Relaxed structures: LaAu4

Films of LaAu4 with (001) faces were cut to different thicknesses. Each has the bulk's composition, and bare surfaces. The in-plane lattice was held at the bulk's, and all atoms relaxed.

LaAu4 (I4/mmm), relaxed in r2SCAN:
{"group": "I4/mmm", "cell": {"a": 6.652, "c": 4.914}, "sites": [["Au", "8j", 0, 0.2987, 0.5], ["La", "2a", 0, 0, 0]]}

LaAu4 (I4/mmm), relaxed in r2SCAN+SOC:
{"group": "I4/mmm", "cell": {"a": 6.619, "c": 4.918}, "sites": [["Au", "8j", 0, 0.2989, 0.5], ["La", "2a", 0, 0, 0]]}

The (001) surface of LaAu4 (I4/mmm), 4.8 Å film, relaxed in r2SCAN:
10
Lattice="6.6517 0 0 0 6.6517 0 0 0 15.4166" pbc="T T F"
Au 1.979 0 6.393
Au 4.673 0 6.393
Au 0 1.979 6.393
Au 0 4.673 6.393
La 3.326 3.326 6.719
La 0 0 8.697
Au 3.326 1.347 9.023
Au 1.347 3.326 9.023
Au 5.304 3.326 9.023
Au 3.326 5.304 9.023

The (001) surface of LaAu4 (I4/mmm), 4.8 Å film, relaxed in PBEsol:
10
Lattice="6.5839 0 0 0 6.5839 0 0 0 15.4166" pbc="T T F"
Au 1.95 0 6.505
Au 4.634 0 6.505
Au 0 1.95 6.505
Au 0 4.634 6.505
La 3.292 3.292 6.625
La 0 0 8.791
Au 3.292 1.342 8.912
Au 1.342 3.292 8.912
Au 5.242 3.292 8.912
Au 3.292 5.242 8.912

The (001) surface of LaAu4 (I4/mmm), 4.8 Å film, relaxed in r2SCAN+SOC:
10
Lattice="6.6184 0 0 0 6.6184 0 0 0 15.4166" pbc="T T F"
Au 1.967 0 6.418
Au 4.651 0 6.418
Au 0 1.967 6.418
Au 0 4.651 6.418
La 3.309 3.309 6.68
La 0 0 8.737
Au 3.309 1.342 8.999
Au 1.342 3.309 8.999
Au 5.277 3.309 8.999
Au 3.309 5.277 8.999

The (001) surface of LaAu4 (I4/mmm), 7.2 Å film, relaxed in r2SCAN:
15
Lattice="6.6517 0 0 0 6.6517 0 0 0 17.8332" pbc="T T F"
Au 1.972 0 6.502
Au 4.68 0 6.502
Au 0 1.972 6.502
Au 0 4.68 6.502
La 3.326 3.326 6.592
La 0 0 8.917
Au 3.326 1.346 8.917
Au 1.346 3.326 8.917
Au 5.306 3.326 8.917
Au 3.326 5.306 8.917
La 3.326 3.326 11.241
Au 1.972 0 11.331
Au 4.68 0 11.331
Au 0 1.972 11.331
Au 0 4.68 11.331

The (001) surface of LaAu4 (I4/mmm), 7.2 Å film, relaxed in PBEsol:
15
Lattice="6.5839 0 0 0 6.5839 0 0 0 17.8332" pbc="T T F"
Au 1.951 0 6.561
Au 4.633 0 6.561
Au 0 1.951 6.561
La 3.292 3.292 6.599
Au 0 4.633 6.561
La 0 0 8.917
Au 3.292 1.337 8.917
Au 1.337 3.292 8.917
Au 5.247 3.292 8.917
Au 3.292 5.247 8.917
La 3.292 3.292 11.234
Au 1.951 0 11.272
Au 4.633 0 11.272
Au 0 1.951 11.272
Au 0 4.633 11.272

The (001) surface of LaAu4 (I4/mmm), 7.2 Å film, relaxed in r2SCAN+SOC:
15
Lattice="6.6184 0 0 0 6.6184 0 0 0 17.8332" pbc="T T F"
Au 1.963 0 6.507
Au 4.655 0 6.507
Au 0 1.963 6.507
Au 0 4.655 6.507
La 3.309 3.309 6.576
La 0 0 8.917
Au 3.309 1.34 8.917
Au 1.34 3.309 8.917
Au 5.279 3.309 8.917
Au 3.309 5.279 8.917
Au 1.963 0 11.326
Au 4.655 0 11.326
Au 0 1.963 11.326
La 3.309 3.309 11.257
Au 0 4.655 11.326

The (001) surface of LaAu4 (I4/mmm), 9.7 Å film, relaxed in r2SCAN:
20
Lattice="6.6517 0 0 0 6.6517 0 0 0 20.2498" pbc="T T F"
Au 1.973 0 6.467
Au 4.679 0 6.467
Au 0 1.973 6.467
Au 0 4.679 6.467
La 3.326 3.326 6.551
La 0 0 8.916
Au 3.326 1.344 8.911
Au 1.344 3.326 8.911
Au 5.307 3.326 8.911
Au 3.326 5.307 8.911
Au 1.981 0 11.339
Au 4.67 0 11.339
Au 0 1.981 11.339
La 3.326 3.326 11.334
Au 0 4.67 11.339
La 0 0 13.699
Au 3.326 1.353 13.783
Au 1.353 3.326 13.783
Au 5.299 3.326 13.783
Au 3.326 5.299 13.783

The (001) surface of LaAu4 (I4/mmm), 9.7 Å film, relaxed in PBEsol:
20
Lattice="6.5839 0 0 0 6.5839 0 0 0 20.2498" pbc="T T F"
Au 1.95 0 6.555
Au 4.634 0 6.555
Au 0 1.95 6.555
La 3.292 3.292 6.575
Au 0 4.634 6.555
Au 3.292 1.331 8.917
Au 1.331 3.292 8.917
Au 5.253 3.292 8.917
Au 3.292 5.253 8.917
La 0 0 8.954
Au 1.961 0 11.332
Au 4.623 0 11.332
Au 0 1.961 11.332
La 3.292 3.292 11.295
Au 0 4.623 11.332
La 0 0 13.675
Au 3.292 1.342 13.695
Au 1.342 3.292 13.695
Au 5.242 3.292 13.695
Au 3.292 5.242 13.695

The (001) surface of LaAu4 (I4/mmm), 9.7 Å film, relaxed in r2SCAN+SOC:
20
Lattice="6.6184 0 0 0 6.6184 0 0 0 20.2498" pbc="T T F"
Au 1.963 0 6.475
Au 4.655 0 6.475
Au 0 1.963 6.475
La 3.309 3.309 6.531
Au 0 4.655 6.475
La 0 0 8.925
Au 3.309 1.336 8.903
Au 1.336 3.309 8.903
Au 5.282 3.309 8.903
Au 3.309 5.282 8.903
Au 1.973 0 11.347
Au 4.646 0 11.347
Au 0 1.973 11.347
La 3.309 3.309 11.325
Au 0 4.646 11.347
La 0 0 13.719
Au 3.309 1.346 13.774
Au 1.346 3.309 13.774
Au 5.272 3.309 13.774
Au 3.309 5.272 13.774
